Relaxed structures: P42/mnm ZnF2(100) on Pnma CaSc2O4(001)

2 cells of ZnF2(100) on 1 of CaSc2O4(001), with [001] along [010]; the film is strained by +0.6% and +0.2% in the plane and −0.7% along its normal. The learned potential PET-MAD placed the film on the substrate, for up to three pairs of terminations. DFT then relaxed up to 6 Å on each side of the interface, with the rest of the substrate held and the rest of the film rigid, and the same atoms of each slab alone.

The interface (8 Ca, 32 F, 32 O, 16 Sc and 16 Zn atoms), relaxed in r2SCAN+rVV10:
104
Lattice="3.1395 0 0 0 9.4215 0 0 0 53.76" pbc="T T F"
O 2.358 0.22 6.727
O 0.786 6.764 7.309
Ca 2.357 2.308 7.484
Sc 0.788 8.822 7.64
O 0.786 4.053 7.838
Sc 2.356 5.635 7.786
O 0.786 1.339 8.833
O 2.355 8.338 9.258
O 2.356 5.462 9.777
Sc 2.356 0.749 10.181
Sc 0.787 4.044 10.188
Ca 0.785 7.195 10.572
O 2.355 2.816 10.867
O 0.786 0.238 11.392
O 0.785 4.907 12.08
O 2.355 7.46 12.563
Ca 0.785 2.409 12.779
Sc 0.785 8.754 13.233
Sc 2.355 5.465 13.29
O 2.355 0.754 13.634
O 2.355 3.539 14.217
O 0.785 5.883 14.739
O 0.785 8.667 15.323
Sc 2.355 0.668 15.724
Sc 0.785 3.957 15.667
Ca 2.355 7.013 16.178
O 0.785 1.962 16.394
O 2.355 4.515 16.877
O 2.355 9.226 17.632
O 0.785 6.673 18.114
Ca 2.355 2.302 18.33
Sc 2.355 5.378 18.785
Sc 0.785 8.667 18.841
O 0.785 3.956 19.185
O 0.785 1.172 19.769
O 2.355 8.25 20.291
O 2.355 5.465 20.874
Sc 2.355 0.754 21.219
Sc 0.785 4.043 21.275
Ca 0.785 7.119 21.73
O 2.355 2.749 21.946
O 0.785 0.196 22.428
O 0.786 4.918 23.167
O 2.362 7.462 23.67
Ca 0.791 2.392 23.876
Sc 0.797 8.755 24.341
Sc 2.355 5.472 24.364
O 2.364 0.763 24.692
O 2.357 3.585 25.305
O 0.789 5.853 25.827
O 0.802 8.677 26.413
Sc 0.776 3.92 26.709
Sc 2.366 0.763 26.754
O 0.797 1.964 27.143
Ca 2.374 6.998 27.215
O 2.356 4.503 28.12
F 2.396 9.274 28.689
F 0.807 6.983 28.814
Zn 0.866 4.26 29.495
Zn 0.839 8.671 29.865
F 2.491 3.258 30.482
F 0.896 0.917 30.933
F 2.418 7.999 30.929
F 0.883 5.511 31.045
Zn 2.472 1.8 31.907
Zn 2.452 6.381 32.049
F 0.908 2.636 32.883
F 0.88 7.231 33.036
F 2.462 0.276 33.306
F 2.462 4.911 33.345
Zn 0.894 4.074 34.294
Zn 0.894 8.784 34.294
F 2.463 3.186 35.245
F 2.463 7.896 35.245
F 0.895 0.829 35.668
F 0.895 5.54 35.668
Zn 2.465 1.717 36.619
Zn 2.465 6.428 36.619
F 0.895 2.603 37.574
F 0.895 7.314 37.574
F 2.464 0.247 37.989
F 2.464 4.958 37.989
Zn 0.894 4.074 38.943
Zn 0.894 8.784 38.943
F 2.463 3.186 39.895
F 2.463 7.896 39.895
F 0.895 0.829 40.317
F 0.895 5.54 40.317
Zn 2.465 1.717 41.268
Zn 2.465 6.428 41.268
F 0.895 2.625 42.201
F 0.895 7.335 42.201
F 2.464 0.273 42.664
F 2.464 4.984 42.664
Zn 0.894 4.069 43.595
Zn 0.894 8.78 43.595
F 2.464 3.123 44.504
F 2.464 7.834 44.504
F 0.895 0.711 45.058
F 0.895 5.421 45.058
Zn 2.467 1.758 45.961
Zn 2.467 6.469 45.961
F 0.897 2.31 46.946
F 0.897 7.021 46.946

The strained slab of P42/mnm ZnF2(100) alone (32 F and 16 Zn atoms), relaxed in r2SCAN+rVV10:
48
Lattice="3.1395 0 0 0 9.4215 0 0 0 32" pbc="T T F"
F 2.827 0.003 6.851
F 2.827 4.713 6.851
Zn 1.257 4.161 7.834
Zn 1.257 8.872 7.835
F 2.826 3.091 8.715
F 2.826 7.802 8.716
F 1.256 0.803 9.289
F 1.256 5.514 9.289
Zn 2.826 1.757 10.191
Zn 2.826 6.468 10.191
F 1.256 2.677 11.113
F 1.256 7.388 11.113
F 2.826 0.316 11.584
F 2.826 5.027 11.584
Zn 1.256 4.115 12.512
Zn 1.256 8.826 12.512
F 2.826 3.227 13.463
F 2.826 7.938 13.463
F 1.257 0.87 13.886
F 1.257 5.581 13.886
Zn 2.827 1.759 14.837
Zn 2.827 6.469 14.837
F 1.258 2.644 15.792
F 1.258 7.355 15.792
F 2.826 0.289 16.207
F 2.826 4.999 16.207
Zn 1.256 4.115 17.162
Zn 1.256 8.826 17.162
F 2.826 3.227 18.113
F 2.826 7.938 18.113
F 1.257 0.87 18.535
F 1.257 5.581 18.535
Zn 2.827 1.759 19.486
Zn 2.827 6.469 19.486
F 1.257 2.666 20.42
F 1.257 7.377 20.42
F 2.826 0.314 20.882
F 2.826 5.025 20.882
Zn 1.257 4.11 21.813
Zn 1.257 8.821 21.813
F 2.826 3.164 22.723
F 2.826 7.875 22.723
F 1.257 0.752 23.276
F 1.257 5.463 23.276
Zn 2.829 1.8 24.179
Zn 2.829 6.51 24.179
F 1.259 2.352 25.164
F 1.259 7.062 25.164
